Relaxed structures from a DFT study of interstitial O at the metastable form of the coincidence interface of C54 TiSi2(001) with N-terminated TiN(111)

They can include metastable forms and reference structures, such as a clean host or a free molecule. Learned potentials proposed many of the starting structures, and made any amorphous part.

A slab (N76OSi80Ti97, net moment 3.2 μB), relaxed in r2SCAN with the first 59 atoms held:
254
Lattice="11.873 4.1324 0 2.3153 12.3972 0 0 0 33.23" pbc="T T F"
Ti 6.681 12.847 12.448
Ti 1.513 0.639 12.522
Ti 5.979 2.877 12.541
Ti 7.616 5.262 12.514
Ti 4.733 5.464 12.549
Ti 12.098 7.407 12.549
Ti 9.21 7.651 12.517
Ti 6.356 7.856 12.505
Ti 3.435 8.077 12.505
Ti 7.928 10.238 12.548
Ti 5.11 10.427 12.481
Ti 3.102 3.053 12.57
Ti 10.534 5.026 12.566
Ti 1.791 5.681 12.616
Ti 10.799 10.035 12.579
Ti 2.23 10.663 12.608
Ti 12.423 12.433 12.615
Ti 9.538 12.677 12.582
Ti 11.206 15.053 12.567
N 4.486 2.087 13.59
N 1.609 2.26 13.645
N 10.602 6.675 13.614
N 7.726 6.929 13.596
N 1.984 7.333 13.628
N 6.113 4.529 13.705
N 6.452 9.472 13.668
N 5.291 12.108 13.702
N 9.004 4.4 13.827
N 9.258 9.31 13.815
N 3.703 9.65 13.781
N 10.833 11.763 13.75
N 7.948 11.984 13.769
N 2.391 12.278 13.806
N 9.711 14.342 13.759
N 12.093 9.033 13.856
N 12.606 14.183 13.867
N 3.217 4.712 14.22
N 4.814 7.095 14.188
Si 4.128 8.533 15.147
Ti 4.155 11.219 15.131
Si 6.618 12.36 15.052
Ti 9.077 11.016 15.167
Si 8.97 5.514 15.3
Ti 6.744 7.011 15.324
Ti 11.276 15.274 15.314
Si 1.839 1.852 15.378
Ti 4.311 2.91 15.352
Si 6.627 4.293 15.409
Si 4.253 5.746 15.351
Ti 11.431 7.12 15.373
Si 9.136 8.355 15.383
Si 6.536 9.832 15.397
Si 11.361 12.067 15.446
Si 13.204 13.62 15.448
Si 9.004 14.188 15.393
Si 11.645 4.557 15.455
Ti 1.834 7.019 15.526
Si 11.561 9.672 15.485
Si 1.997 4.238 15.583
O 12.569 14.091 5.093
N 12.572 14.079 6.296
N 4.492 2.127 6.506
N 1.607 2.351 6.512
N 6.12 4.504 6.526
N 3.226 4.736 6.522
N 10.605 6.697 6.517
N 7.723 6.904 6.506
N 4.837 7.118 6.514
N 12.22 9.107 6.539
N 9.345 9.305 6.511
N 6.454 9.517 6.497
N 3.53 9.711 6.549
N 8.077 11.914 6.506
N 5.174 12.126 6.503
N 14.145 16.464 6.549
N 9.025 4.273 6.554
N 1.958 7.379 6.571
N 10.963 11.735 6.569
N 9.733 14.278 6.558
Ti 2.984 1.4 7.333
Ti 9.099 5.981 7.348
Ti 6.222 6.179 7.345
Ti 7.838 8.575 7.332
Ti 4.969 8.783 7.338
Ti 6.564 11.186 7.322
Ti 8.169 13.579 7.343
Ti 7.487 3.572 7.373
Ti 4.604 3.789 7.352
Ti 1.724 4.013 7.362
Ti 11.987 5.765 7.353
Ti 3.347 6.386 7.366
Ti 10.72 8.361 7.356
Ti 12.331 10.752 7.401
Ti 9.438 10.959 7.352
Ti 3.685 11.399 7.352
Ti 2.157 8.948 7.518
Ti 10.98 13.316 7.517
Ti 12.69 15.853 7.507
N 1.494 0.671 8.868
N 6 2.851 8.87
N 3.106 3.076 8.869
N 10.495 5.017 8.86
N 7.617 5.233 8.874
N 4.715 5.46 8.88
N 1.835 5.678 8.9
N 12.102 7.419 8.871
N 9.219 7.63 8.866
N 6.329 7.845 8.853
N 3.448 8.063 8.864
N 10.837 10.03 8.904
N 7.968 10.245 8.855
N 5.069 10.467 8.852
N 2.176 10.664 8.877
N 12.449 12.432 8.903
N 9.585 12.638 8.869
N 6.699 12.865 8.852
N 11.213 15.015 8.889
Ti 4.496 2.16 10.022
Ti 1.607 2.347 10.044
Ti 10.606 6.663 10.037
Ti 7.708 6.892 10.025
Ti 4.822 7.125 10.026
Ti 9.339 9.294 10.031
Ti 6.454 9.517 10.017
Ti 8.093 11.92 10.014
Ti 5.189 12.126 9.987
Ti 8.983 4.29 10.069
Ti 6.102 4.523 10.068
Ti 3.225 4.738 10.072
Ti 1.946 7.319 10.12
Ti 12.221 9.078 10.061
Ti 3.576 9.743 10.071
Ti 10.965 11.685 10.12
Ti 2.328 12.324 10.087
Ti 12.583 14.076 10.088
Ti 9.697 14.335 10.072
N 6.581 11.177 11.227
N 2.995 1.412 11.258
N 7.498 3.581 11.31
N 4.597 3.808 11.308
N 1.726 4.011 11.317
N 12.001 5.741 11.291
N 9.12 5.971 11.296
N 6.202 6.179 11.288
N 3.331 6.389 11.331
N 10.719 8.371 11.294
N 7.826 8.576 11.263
N 4.965 8.771 11.258
N 2.068 9.004 11.336
N 9.432 10.979 11.323
N 3.714 11.388 11.304
N 11.063 13.374 11.339
N 8.189 13.592 11.266
N 12.707 15.745 11.335
N 12.322 10.743 11.361
Ti 3.024 9.06 17.382
Ti 7.815 9.076 17.433
Si 7.788 11.819 17.414
Ti 10.167 13.203 17.437
Ti 5.476 13.252 17.372
Ti 5.463 4.987 17.496
Ti 10.213 4.958 17.458
Si 5.426 7.711 17.492
Si 10.205 10.435 17.532
Si 5.45 10.574 17.468
Si 3.003 11.778 17.457
Si 12.568 14.672 17.521
Si 5.506 2.248 17.585
Si 0.789 2.279 17.61
Si 7.787 3.541 17.55
Si 3.118 3.589 17.601
Si 3.148 6.327 17.568
Si 7.91 6.378 17.554
Si 10.187 7.669 17.575
Ti 12.629 9.091 17.646
Si 12.51 11.763 17.693
Ti 0.723 0.796 19.624
Si 3.136 2.185 19.649
Si 10.155 3.592 19.63
Si 10.238 6.337 19.645
Si 3.044 7.727 19.627
Si 7.808 7.708 19.637
Ti 5.452 9.112 19.599
Si 3.118 10.462 19.577
Si 7.849 10.497 19.578
Si 10.155 11.819 19.627
Si 5.392 11.856 19.575
Si 0.701 3.547 19.732
Si 5.448 3.555 19.692
Ti 3.111 4.966 19.718
Ti 7.833 4.955 19.677
Si 5.514 6.378 19.652
Ti 10.212 9.084 19.69
Ti 7.795 13.206 19.65
Ti 12.556 13.246 19.681
Si 10.202 14.598 19.663
Si 12.613 10.481 19.754
Si 4.219 9.766 21.723
Ti 6.603 11.153 21.716
Si 4.273 12.544 21.739
Ti 13.749 15.283 21.677
Si 4.264 1.497 21.831
Ti 1.927 2.878 21.82
Ti 6.696 2.909 21.846
Si 9.09 4.286 21.778
Si 1.876 5.65 21.838
Si 6.591 5.611 21.831
Si 11.4 5.679 21.751
Ti 4.243 7.007 21.767
Ti 9.037 7.045 21.773
Si 1.908 8.396 21.82
Si 6.667 8.431 21.764
Si 8.956 9.793 21.772
Ti 11.355 11.163 21.827
Si 9.037 12.545 21.78
Si 11.329 13.862 21.836
Si 4.321 4.248 21.877
Si 11.4 8.455 21.859
Si 11.438 4.245 23.727
Si 4.412 8.394 23.821
Si 13.659 14.01 23.818
Si 1.74 4.316 23.897
Si 9.095 5.606 23.933
Si 4.372 5.665 23.899
Ti 6.692 7.037 23.939
Si 8.816 8.509 23.879
Ti 4.226 11.156 23.889
Si 6.593 12.441 23.89
Si 8.698 13.767 23.893
Ti 11.38 15.288 23.937
Si 1.787 1.366 23.981
Ti 1.979 7.038 24.026
Ti 11.333 7.09 23.977
Si 6.628 9.78 23.951
Si 11.573 9.789 23.994
Ti 8.998 11.136 23.953
Si 11.599 12.451 24.013
Ti 4.14 2.896 24.097
Si 6.886 4.475 24.113
Si 3.226 9.296 25.689
Si 10.063 9.312 25.716
Si 10.035 12.882 25.669
Si 2.909 5.066 25.824
Si 1.559 2.773 25.947
Ti 10.944 5.188 25.884
Si 9.186 7.059 25.895
Ti 6.617 2.775 25.973
Si 5.599 10.529 26.014
Ti 5.575 13.203 25.999
Ti 12.412 13.951 25.998
Ti 5.499 5.233 26.092
Si 5.395 7.977 26.053
Si 8.784 3.962 26.36
Si 4.18 3.118 26.733

A slab (N76OSi80Ti97, net moment 1 μB), relaxed in r2SCAN with the first 59 atoms held:
254
Lattice="11.873 4.1324 0 2.3153 12.3972 0 0 0 33.23" pbc="T T F"
Ti 6.681 12.847 12.448
Ti 1.513 0.639 12.522
Ti 5.979 2.877 12.541
Ti 7.616 5.262 12.514
Ti 4.733 5.464 12.549
Ti 12.098 7.407 12.549
Ti 9.21 7.651 12.517
Ti 6.356 7.856 12.505
Ti 3.435 8.077 12.505
Ti 7.928 10.238 12.548
Ti 5.11 10.427 12.481
Ti 3.102 3.053 12.57
Ti 10.534 5.026 12.566
Ti 1.791 5.681 12.616
Ti 10.799 10.035 12.579
Ti 2.23 10.663 12.608
Ti 12.423 12.433 12.615
Ti 9.538 12.677 12.582
Ti 11.206 15.053 12.567
N 4.486 2.087 13.59
N 1.609 2.26 13.645
N 10.602 6.675 13.614
N 7.726 6.929 13.596
N 1.984 7.333 13.628
N 6.113 4.529 13.705
N 6.452 9.472 13.668
N 5.291 12.108 13.702
N 9.004 4.4 13.827
N 9.258 9.31 13.815
N 3.703 9.65 13.781
N 10.833 11.763 13.75
N 7.948 11.984 13.769
N 2.391 12.278 13.806
N 9.711 14.342 13.759
N 12.093 9.033 13.856
N 12.606 14.183 13.867
N 3.217 4.712 14.22
N 4.814 7.095 14.188
Si 4.128 8.533 15.147
Ti 4.155 11.219 15.131
Si 6.618 12.36 15.052
Ti 9.077 11.016 15.167
Si 8.97 5.514 15.3
Ti 6.744 7.011 15.324
Ti 11.276 15.274 15.314
Si 1.839 1.852 15.378
Ti 4.311 2.91 15.352
Si 6.627 4.293 15.409
Si 4.253 5.746 15.351
Ti 11.431 7.12 15.373
Si 9.136 8.355 15.383
Si 6.536 9.832 15.397
Si 11.361 12.067 15.446
Si 13.204 13.62 15.448
Si 9.004 14.188 15.393
Si 11.645 4.557 15.455
Ti 1.834 7.019 15.526
Si 11.561 9.672 15.485
Si 1.997 4.238 15.583
N 4.492 2.131 6.512
N 1.606 2.35 6.52
N 8.991 4.295 6.523
N 6.107 4.516 6.523
N 3.222 4.738 6.53
N 10.604 6.695 6.522
N 7.722 6.906 6.512
N 4.834 7.121 6.518
N 1.954 7.342 6.543
N 12.217 9.093 6.538
N 9.342 9.304 6.518
N 6.456 9.517 6.503
N 3.566 9.732 6.517
N 10.96 11.694 6.539
N 8.079 11.915 6.509
N 5.188 12.133 6.5
N 2.307 12.348 6.519
N 12.568 14.083 6.536
N 9.697 14.304 6.526
Ti 2.987 1.401 7.331
Ti 11.981 5.747 7.349
Ti 9.1 5.964 7.343
Ti 6.218 6.186 7.342
Ti 7.836 8.576 7.332
Ti 4.951 8.792 7.333
Ti 9.45 10.969 7.347
Ti 6.569 11.188 7.317
Ti 3.688 11.401 7.332
Ti 8.185 13.583 7.337
Ti 7.484 3.576 7.351
Ti 4.6 3.795 7.351
Ti 1.721 4.011 7.361
Ti 3.334 6.402 7.363
Ti 10.717 8.356 7.354
Ti 2.071 9.008 7.37
Ti 12.329 10.752 7.383
Ti 11.067 13.358 7.368
Ti 12.682 15.75 7.355
N 1.493 0.676 8.874
N 5.998 2.849 8.876
N 3.105 3.077 8.881
N 10.495 5.024 8.886
N 7.62 5.236 8.879
N 4.72 5.457 8.894
N 1.838 5.677 8.906
N 12.101 7.426 8.886
N 9.222 7.636 8.881
N 6.335 7.842 8.867
N 3.453 8.063 8.886
N 10.834 10.031 8.911
N 7.962 10.245 8.867
N 5.07 10.464 8.858
N 2.19 10.673 8.89
N 12.447 12.419 8.912
N 9.579 12.639 8.891
N 6.693 12.862 8.865
N 11.2 15.027 8.9
Ti 4.495 2.157 10.019
Ti 1.605 2.348 10.042
Ti 9 4.295 10.035
Ti 10.61 6.686 10.038
Ti 7.711 6.892 10.024
Ti 4.83 7.116 10.024
Ti 9.339 9.3 10.03
Ti 6.451 9.513 10.016
Ti 3.571 9.724 10.036
Ti 8.079 11.912 10.008
Ti 5.182 12.124 9.986
Ti 9.697 14.315 10.037
Ti 6.108 4.52 10.07
Ti 3.227 4.74 10.069
Ti 1.956 7.326 10.096
Ti 12.222 9.088 10.064
Ti 10.96 11.697 10.091
Ti 2.311 12.333 10.06
Ti 12.584 14.076 10.069
N 6.578 11.177 11.228
N 2.993 1.411 11.26
N 7.504 3.575 11.299
N 4.599 3.806 11.309
N 1.727 4.014 11.32
N 12.001 5.738 11.29
N 9.12 5.966 11.294
N 6.207 6.178 11.291
N 3.331 6.391 11.328
N 10.719 8.375 11.299
N 7.827 8.576 11.267
N 4.96 8.772 11.256
N 2.069 9.005 11.328
N 9.433 10.984 11.322
N 3.706 11.385 11.295
N 11.064 13.375 11.332
N 8.193 13.594 11.264
N 12.706 15.745 11.328
N 12.322 10.753 11.353
Ti 3.023 9.062 17.383
Ti 7.815 9.077 17.438
Si 7.785 11.812 17.417
Ti 5.475 13.25 17.374
Ti 10.165 13.194 17.43
Si 7.79 3.542 17.539
Ti 5.464 4.995 17.482
Ti 10.214 4.96 17.461
Si 5.426 7.716 17.489
Si 10.208 10.428 17.543
Si 5.452 10.575 17.471
Si 3.005 11.783 17.463
Si 12.57 14.673 17.519
Si 5.504 2.242 17.576
Si 0.783 2.276 17.619
Si 3.121 3.595 17.594
Si 3.147 6.33 17.564
Si 7.914 6.382 17.556
Si 10.184 7.671 17.587
Ti 12.629 9.088 17.652
Si 12.506 11.756 17.694
Ti 0.725 0.795 19.645
Si 3.11 2.191 19.637
Si 5.427 3.576 19.648
Si 10.168 3.591 19.631
Si 5.514 6.385 19.643
Si 3.044 7.725 19.623
Si 7.809 7.708 19.648
Ti 5.453 9.11 19.597
Si 3.124 10.462 19.582
Si 7.855 10.497 19.592
Si 10.15 11.817 19.64
Si 5.404 11.852 19.583
Si 10.221 14.584 19.626
Si 0.69 3.546 19.748
Ti 7.833 4.95 19.67
Ti 3.099 4.971 19.709
Si 10.243 6.34 19.663
Ti 10.207 9.087 19.717
Ti 7.809 13.206 19.65
Ti 12.564 13.242 19.677
Si 12.604 10.478 19.761
Si 4.281 1.59 21.746
Ti 6.71 2.94 21.736
Si 4.216 9.749 21.722
Ti 6.603 11.151 21.737
Si 4.295 12.533 21.749
Ti 13.765 15.294 21.687
Ti 1.925 2.861 21.84
Si 9.099 4.281 21.769
Si 1.867 5.633 21.841
Si 6.59 5.614 21.813
Si 11.387 5.661 21.792
Ti 4.236 6.992 21.766
Ti 9.031 7.046 21.797
Si 1.906 8.385 21.818
Si 6.666 8.422 21.77
Si 8.945 9.816 21.812
Ti 11.353 11.162 21.837
Si 9.032 12.555 21.823
Si 11.334 13.861 21.816
Si 4.324 4.261 21.85
Si 11.384 8.447 21.895
Si 11.436 4.226 23.793
Si 4.422 8.359 23.831
Si 6.625 12.585 23.765
Si 8.838 14.023 23.834
Si 13.638 14.012 23.808
Si 1.722 4.3 23.915
Si 4.375 5.633 23.89
Si 9.03 5.556 23.927
Si 8.769 8.541 23.903
Si 6.543 9.724 23.934
Ti 4.224 11.125 23.898
Ti 11.342 15.275 23.939
Si 1.839 1.321 24.005
Ti 1.971 7.017 24.021
Ti 6.679 6.995 23.96
Ti 11.296 7.076 24.021
Si 11.541 9.785 24.027
Si 11.627 12.457 24.005
Ti 4.198 2.894 24.072
Si 6.786 4.319 24.074
Ti 8.898 11.191 24.077
O 7.31 12.092 25.329
Si 10.115 12.998 25.629
Si 3.139 9.173 25.682
Si 10.046 9.242 25.749
Si 2.934 5.113 25.813
Si 1.651 2.741 25.948
Ti 10.773 5.166 25.927
Si 8.987 6.993 25.867
Ti 5.776 13.039 25.99
Ti 12.432 14.062 26.021
Ti 6.52 2.699 26.13
Ti 5.522 5.164 26.096
Si 5.29 7.801 26.099
Si 5.33 10.305 26.079
Si 8.603 4.02 26.338
Si 4.084 3.097 26.744

A slab (N76OSi80Ti97, net moment 2.4 μB), relaxed in r2SCAN with the first 59 atoms held:
254
Lattice="11.873 4.1324 0 2.3153 12.3972 0 0 0 33.23" pbc="T T F"
Ti 6.681 12.847 12.448
Ti 1.513 0.639 12.522
Ti 5.979 2.877 12.541
Ti 7.616 5.262 12.514
Ti 4.733 5.464 12.549
Ti 12.098 7.407 12.549
Ti 9.21 7.651 12.517
Ti 6.356 7.856 12.505
Ti 3.435 8.077 12.505
Ti 7.928 10.238 12.548
Ti 5.11 10.427 12.481
Ti 3.102 3.053 12.57
Ti 10.534 5.026 12.566
Ti 1.791 5.681 12.616
Ti 10.799 10.035 12.579
Ti 2.23 10.663 12.608
Ti 12.423 12.433 12.615
Ti 9.538 12.677 12.582
Ti 11.206 15.053 12.567
N 4.486 2.087 13.59
N 1.609 2.26 13.645
N 10.602 6.675 13.614
N 7.726 6.929 13.596
N 1.984 7.333 13.628
N 6.113 4.529 13.705
N 6.452 9.472 13.668
N 5.291 12.108 13.702
N 9.004 4.4 13.827
N 9.258 9.31 13.815
N 3.703 9.65 13.781
N 10.833 11.763 13.75
N 7.948 11.984 13.769
N 2.391 12.278 13.806
N 9.711 14.342 13.759
N 12.093 9.033 13.856
N 12.606 14.183 13.867
N 3.217 4.712 14.22
N 4.814 7.095 14.188
Si 4.128 8.533 15.147
Ti 4.155 11.219 15.131
Si 6.618 12.36 15.052
Ti 9.077 11.016 15.167
Si 8.97 5.514 15.3
Ti 6.744 7.011 15.324
Ti 11.276 15.274 15.314
Si 1.839 1.852 15.378
Ti 4.311 2.91 15.352
Si 6.627 4.293 15.409
Si 4.253 5.746 15.351
Ti 11.431 7.12 15.373
Si 9.136 8.355 15.383
Si 6.536 9.832 15.397
Si 11.361 12.067 15.446
Si 13.204 13.62 15.448
Si 9.004 14.188 15.393
Si 11.645 4.557 15.455
Ti 1.834 7.019 15.526
Si 11.561 9.672 15.485
Si 1.997 4.238 15.583
O 3.82 1.813 5.373
N 4.605 2.181 6.273
N 1.582 2.375 6.538
N 8.992 4.298 6.528
N 10.607 6.696 6.527
N 7.725 6.91 6.51
N 4.834 7.119 6.515
N 1.958 7.336 6.539
N 12.225 9.09 6.545
N 9.344 9.312 6.517
N 6.459 9.525 6.512
N 3.568 9.732 6.521
N 10.959 11.695 6.537
N 8.078 11.966 6.535
N 5.192 12.099 6.519
N 2.308 12.348 6.528
N 12.572 14.081 6.533
N 6.106 4.506 6.555
N 3.262 4.704 6.554
N 9.691 14.309 6.558
Ti 2.967 1.392 7.269
Ti 9.102 5.967 7.347
Ti 6.227 6.196 7.348
Ti 7.841 8.578 7.336
Ti 4.953 8.791 7.338
Ti 7.5 3.584 7.385
Ti 1.716 4.014 7.394
Ti 11.97 5.744 7.372
Ti 3.338 6.408 7.365
Ti 10.717 8.359 7.359
Ti 2.073 9.005 7.371
Ti 12.332 10.752 7.386
Ti 9.459 10.969 7.352
Ti 6.57 11.181 7.352
Ti 3.679 11.392 7.355
Ti 11.081 13.358 7.377
Ti 8.242 13.555 7.437
Ti 12.683 15.749 7.359
Ti 4.611 3.855 7.453
N 1.505 0.681 8.852
N 5.985 2.844 8.867
N 3.113 3.069 8.867
N 10.497 5.026 8.884
N 7.622 5.237 8.882
N 4.72 5.449 8.877
N 1.838 5.678 8.905
N 12.101 7.432 8.887
N 9.222 7.638 8.877
N 6.336 7.838 8.862
N 3.454 8.056 8.876
N 10.83 10.037 8.902
N 7.962 10.246 8.868
N 5.073 10.46 8.859
N 2.194 10.672 8.885
N 12.446 12.421 8.905
N 9.572 12.643 8.875
N 6.69 12.875 8.851
N 11.203 15.029 8.903
Ti 4.49 2.153 10.023
Ti 1.61 2.352 10.045
Ti 9.005 4.295 10.04
Ti 10.611 6.689 10.043
Ti 7.713 6.891 10.026
Ti 4.83 7.107 10.024
Ti 9.338 9.301 10.034
Ti 6.45 9.509 10.021
Ti 3.573 9.722 10.041
Ti 8.074 11.906 10.029
Ti 5.187 12.127 9.988
Ti 6.116 4.515 10.092
Ti 3.218 4.739 10.088
Ti 1.955 7.327 10.097
Ti 12.219 9.093 10.069
Ti 10.952 11.704 10.088
Ti 2.319 12.336 10.058
Ti 12.586 14.078 10.071
Ti 9.702 14.323 10.065
N 6.575 11.174 11.231
N 2.991 1.411 11.261
N 7.509 3.577 11.306
N 4.599 3.805 11.313
N 1.724 4.014 11.322
N 12.003 5.738 11.289
N 9.123 5.968 11.295
N 6.207 6.178 11.293
N 3.33 6.391 11.328
N 10.718 8.377 11.299
N 7.827 8.575 11.268
N 4.96 8.768 11.255
N 2.069 9.006 11.327
N 9.433 10.984 11.323
N 3.707 11.385 11.293
N 11.066 13.375 11.334
N 8.191 13.594 11.268
N 12.71 15.747 11.327
N 12.32 10.756 11.352
Ti 3.024 9.06 17.381
Ti 7.815 9.075 17.433
Si 7.787 11.818 17.414
Ti 10.166 13.203 17.436
Ti 5.475 13.252 17.372
Si 7.787 3.54 17.55
Ti 5.463 4.987 17.495
Ti 10.213 4.958 17.458
Si 5.426 7.712 17.492
Si 10.204 10.435 17.532
Si 5.449 10.573 17.468
Si 3.003 11.779 17.457
Si 12.567 14.672 17.521
Si 5.506 2.247 17.585
Si 0.789 2.279 17.61
Si 3.118 3.59 17.601
Si 3.148 6.327 17.568
Si 7.91 6.378 17.555
Si 10.186 7.669 17.575
Ti 12.629 9.091 17.646
Si 12.51 11.764 17.693
Ti 0.722 0.796 19.624
Si 3.136 2.185 19.648
Si 10.154 3.593 19.63
Si 10.238 6.337 19.645
Si 3.043 7.727 19.627
Si 7.808 7.708 19.638
Ti 5.451 9.112 19.599
Si 3.117 10.462 19.577
Si 7.849 10.497 19.578
Si 10.154 11.819 19.626
Si 5.391 11.856 19.575
Ti 7.794 13.206 19.65
Si 0.7 3.548 19.732
Si 5.447 3.556 19.692
Ti 3.111 4.966 19.718
Ti 7.833 4.954 19.677
Si 5.514 6.378 19.651
Ti 10.211 9.085 19.69
Ti 12.556 13.246 19.681
Si 10.202 14.597 19.662
Si 12.612 10.481 19.754
Si 4.219 9.766 21.722
Ti 6.602 11.153 21.716
Si 4.274 12.544 21.737
Ti 13.749 15.283 21.677
Si 4.263 1.498 21.831
Ti 1.927 2.879 21.82
Ti 6.695 2.909 21.843
Si 9.089 4.286 21.778
Si 6.59 5.611 21.831
Si 1.876 5.651 21.838
Si 11.399 5.68 21.752
Ti 4.243 7.007 21.767
Ti 9.036 7.045 21.773
Si 1.908 8.396 21.82
Si 6.665 8.431 21.765
Si 8.956 9.793 21.772
Ti 11.354 11.164 21.826
Si 9.036 12.545 21.78
Si 11.329 13.862 21.836
Si 4.322 4.248 21.877
Si 11.399 8.455 21.86
Si 11.436 4.246 23.728
Si 4.411 8.394 23.822
Si 13.66 14.009 23.818
Si 1.74 4.318 23.898
Si 9.093 5.605 23.934
Si 4.373 5.665 23.899
Ti 6.692 7.036 23.94
Si 8.815 8.509 23.878
Ti 4.225 11.156 23.888
Si 6.592 12.441 23.89
Si 8.698 13.77 23.892
Ti 11.379 15.288 23.937
Si 1.788 1.366 23.978
Ti 1.978 7.039 24.026
Ti 11.333 7.09 23.978
Si 6.626 9.781 23.953
Si 11.572 9.79 23.993
Ti 8.997 11.136 23.953
Si 11.598 12.452 24.012
Ti 4.141 2.896 24.097
Si 6.883 4.471 24.111
Si 3.225 9.296 25.689
Si 10.064 9.31 25.715
Si 10.035 12.883 25.669
Si 2.911 5.073 25.822
Si 1.559 2.771 25.943
Ti 10.937 5.186 25.886
Si 9.181 7.059 25.895
Ti 6.61 2.773 25.975
Si 5.59 10.529 26.015
Ti 5.572 13.201 25.999
Ti 12.413 13.952 25.998
Ti 5.502 5.231 26.092
Si 5.398 7.978 26.053
Si 8.777 3.962 26.358
Si 4.173 3.119 26.733
